Relaxed structures: F-43m ScNiBi(100) on Fm-3m ScN(100)

2 cells of ScNiBi(100) on 4 of ScN(100), with [001] along [011]; the film is strained by +2.8% and +2.8% in the plane and −1.4% along its normal. The learned potential PET-MAD placed the film on the substrate, for up to three pairs of terminations. DFT then relaxed up to 6 Å on each side of the interface, with the rest of the substrate held and the rest of the film rigid, and the same atoms of each slab alone.

The interface (16 Bi, 40 N, 16 Ni and 56 Sc atoms), relaxed in r2SCAN+rVV10:
128
Lattice="6.3688 0 0 0 6.3688 0 0 0 60.48" pbc="T T F"
N 0 3.183 7.327
N 3.185 3.183 7.327
N 0 6.367 7.327
N 3.185 6.367 7.327
Sc 1.592 1.591 7.354
Sc 4.777 1.591 7.354
Sc 1.592 4.775 7.354
Sc 4.777 4.775 7.354
Sc 0.003 0 9.528
Sc 3.187 0 9.528
N 1.591 1.591 9.512
N 4.775 1.591 9.512
Sc 0.003 3.185 9.528
Sc 3.187 3.185 9.528
N 1.591 4.775 9.512
N 4.775 4.775 9.512
N 0 0 11.747
N 3.184 0 11.747
Sc 1.592 1.592 11.747
Sc 4.777 1.592 11.747
N 0 3.184 11.747
N 3.184 3.184 11.747
Sc 1.592 4.777 11.747
Sc 4.777 4.777 11.747
Sc 0 0 13.998
Sc 3.184 0 13.998
N 1.592 1.592 13.998
N 4.777 1.592 13.998
Sc 0 3.184 13.998
Sc 3.184 3.184 13.998
N 1.592 4.777 13.998
N 4.777 4.777 13.998
N 0 0 16.25
N 3.184 0 16.25
Sc 1.592 1.592 16.25
Sc 4.777 1.592 16.25
N 0 3.184 16.25
N 3.184 3.184 16.25
Sc 1.592 4.777 16.25
Sc 4.777 4.777 16.25
Sc 0 0 18.502
Sc 3.184 0 18.502
N 1.592 1.592 18.502
N 4.777 1.592 18.502
Sc 0 3.184 18.502
Sc 3.184 3.184 18.502
N 1.592 4.777 18.502
N 4.777 4.777 18.502
N 0 0 20.753
N 3.184 0 20.753
Sc 1.592 1.592 20.753
Sc 4.777 1.592 20.753
N 0 3.184 20.753
N 3.184 3.184 20.753
Sc 1.592 4.777 20.753
Sc 4.777 4.777 20.753
Sc 0.001 0.001 22.977
Sc 3.183 0.002 22.996
N 1.592 1.592 23.002
N 4.777 1.593 22.986
Sc 0.002 3.183 22.996
Sc 3.184 3.185 22.977
N 1.593 4.777 22.986
N 4.777 4.777 22.99
N 0.003 0.003 25.248
N 3.178 0.008 25.231
Sc 1.592 1.593 25.228
Sc 4.777 1.593 25.231
N 0.007 3.179 25.231
N 3.183 3.183 25.247
Sc 1.592 4.777 25.231
Sc 4.777 4.777 25.209
N 4.778 1.594 27.403
Sc 3.224 3.224 27.371
N 1.594 4.778 27.403
N 4.776 4.777 27.389
Sc 6.331 6.331 27.374
N 1.592 1.593 27.496
Sc 6.36 3.194 27.48
Sc 3.193 6.361 27.48
Ni 1.604 1.607 29.369
Bi 6.324 3.28 30.758
Bi 3.277 6.327 30.759
Sc 0.137 0.14 30.943
Sc 3.095 3.098 30.942
Ni 4.799 1.62 32.373
Ni 1.617 4.802 32.373
Bi 0.016 0.019 33.917
Sc 3.194 0.04 33.861
Sc 0.038 3.197 33.86
Bi 3.216 3.219 33.917
Ni 1.616 1.619 35.413
Ni 4.801 4.803 35.413
Sc 0.024 0.026 36.939
Bi 3.208 0.026 36.939
Bi 0.024 3.211 36.939
Sc 3.208 3.211 36.939
Ni 4.801 1.619 38.466
Ni 1.616 4.803 38.466
Bi 0.024 0.026 39.993
Sc 3.208 0.026 39.993
Sc 0.024 3.211 39.993
Bi 3.208 3.211 39.993
Ni 1.616 1.619 41.52
Ni 4.801 4.803 41.52
Sc 0.024 0.026 43.046
Bi 3.208 0.026 43.046
Bi 0.024 3.211 43.046
Sc 3.208 3.211 43.046
Ni 4.801 1.619 44.573
Ni 1.616 4.803 44.573
Bi 0.024 0.026 46.1
Sc 3.208 0.026 46.1
Sc 0.024 3.211 46.1
Bi 3.208 3.211 46.1
Ni 1.616 1.619 47.626
Ni 4.801 4.803 47.626
Bi 3.204 0.028 49.112
Bi 0.021 3.212 49.113
Sc 0.018 0.023 49.189
Sc 3.208 3.211 49.186
Ni 4.797 1.615 50.657
Ni 1.614 4.804 50.657
Sc 6.335 3.261 52.079
Sc 3.255 6.342 52.075
Bi 0.105 0.116 52.333
Bi 3.114 3.125 52.328
Ni 4.798 4.798 53.263

The strained slab of F-43m ScNiBi(100) alone (16 Bi, 16 Ni and 16 Sc atoms), relaxed in r2SCAN+rVV10:
48
Lattice="6.3688 0 0 0 6.3688 0 0 0 38.4" pbc="T T F"
Ni 1.616 1.62 7.496
Bi 6.29 3.316 8.384
Bi 3.312 6.293 8.383
Sc 0.083 0.085 8.643
Sc 3.155 3.156 8.644
Ni 4.801 1.62 10.078
Ni 1.617 4.804 10.078
Sc 3.196 0.037 11.526
Sc 0.035 3.198 11.527
Bi 0.019 0.021 11.606
Bi 3.212 3.214 11.607
Ni 1.615 1.617 13.094
Ni 4.8 4.801 13.094
Sc 0.023 0.024 14.621
Bi 3.207 0.024 14.621
Bi 0.023 3.209 14.621
Sc 3.207 3.209 14.621
Ni 4.8 1.617 16.147
Ni 1.615 4.801 16.147
Bi 0.023 0.024 17.674
Sc 3.207 0.024 17.674
Sc 0.023 3.209 17.674
Bi 3.207 3.209 17.674
Ni 1.615 1.617 19.201
Ni 4.8 4.801 19.201
Sc 0.023 0.024 20.727
Bi 3.207 0.024 20.727
Bi 0.023 3.209 20.727
Sc 3.207 3.209 20.727
Ni 4.8 1.617 22.254
Ni 1.615 4.801 22.254
Bi 0.023 0.024 23.781
Sc 3.207 0.024 23.781
Sc 0.023 3.209 23.781
Bi 3.207 3.209 23.781
Ni 1.615 1.617 25.308
Ni 4.8 4.801 25.308
Bi 3.203 0.026 26.793
Bi 0.02 3.21 26.794
Sc 0.017 0.021 26.87
Sc 3.207 3.209 26.867
Ni 4.796 1.613 28.338
Ni 1.613 4.802 28.338
Sc 6.334 3.259 29.76
Sc 3.254 6.34 29.756
Bi 0.104 0.114 30.014
Bi 3.113 3.123 30.01
Ni 4.797 4.796 30.944
